Relaxed crystal structures

Na3PS4 (I-43m), relaxed in HSE06:
{"group": "I-43m", "cell": {"a": 7.004}, "sites": [["Na", "6b", 0, 0.5, 0.5], ["P", "2a", 0, 0, 0], ["S", "8c", 0.1693, 0.1693, 0.1693]]}

Na2S (Pnma), relaxed in HSE06:
{"group": "Pnma", "cell": {"a": 7.113, "b": 4.292, "c": 8.338}, "sites": [["S", "4c", 0.2538, 0.25, 0.1135], ["Na", "4c", 0.1455, 0.25, 0.4278], ["Na", "4c", 0.0235, 0.25, 0.8319]]}

Na2S (P63/mmc), relaxed in HSE06:
{"group": "P6_3/mmc", "cell": {"a": 4.629, "c": 6.557}, "sites": [["Na", "2a", 0, 0, 0], ["S", "2c", "1/3", "2/3", 0.25], ["Na", "2d", "1/3", "2/3", 0.75]]}

Na2S2 (P63/mmc), relaxed in HSE06:
{"group": "P6_3/mmc", "cell": {"a": 4.48, "c": 10.27}, "sites": [["Na", "2a", 0, 0, 0], ["Na", "2c", "1/3", "2/3", 0.25], ["S", "4f", "1/3", "2/3", 0.6456]]}

NaPS3 (R-3), relaxed in HSE06:
{"group": "R-3", "cell": {"a": 5.826, "c": 19.703}, "sites": [["Na", "6c", 0, 0, 0.3512], ["P", "6c", 0, 0, 0.1654], ["S", "18f", 0.3285, 0.0412, 0.2314]]}

NaPS2 (R-3m), relaxed in HSE06:
{"group": "R-3m", "cell": {"a": 3.584, "c": 19.767}, "sites": [["Na", "3a", 0, 0, 0], ["P", "3b", 0, 0, 0.5], ["S", "6c", 0, 0, 0.2348]]}

NaPS2 (Cm), relaxed in HSE06:
{"group": "Cm", "cell": {"a": 8.392, "b": 3.418, "c": 6.364, "beta": 102.26}, "sites": [["P", "2a", 0, 0, 0], ["S", "2a", 0.8951, 0, 0.254], ["S", "2a", 0.3864, 0, 0.781], ["Na", "2a", 0.6242, 0, 0.5007]]}

NaPS2 (Cc), relaxed in HSE06:
{"group": "Cc", "cell": {"a": 13.373, "b": 5.813, "c": 5.533, "beta": 118.7}, "sites": [["P", "4a", 0, 0.8023, 0], ["S", "4a", 0.9581, 0.1517, 0.0716], ["S", "4a", 0.1742, 0.7753, 0.2218], ["Na", "4a", 0.2071, 0.2713, 0.2596]]}

Na3P (P63/mmc), relaxed in HSE06:
{"group": "P6_3/mmc", "cell": {"a": 4.928, "c": 8.777}, "sites": [["Na", "2b", 0, 0, 0.25], ["Na", "4f", "1/3", "2/3", 0.5806], ["P", "2c", "1/3", "2/3", 0.25]]}

Na3P (Fm-3m), relaxed in HSE06:
{"group": "Fm-3m", "cell": {"a": 6.923}, "sites": [["P", "4a", 0, 0, 0], ["Na", "4b", 0.5, 0.5, 0.5], ["Na", "8c", 0.25, 0.25, 0.25]]}
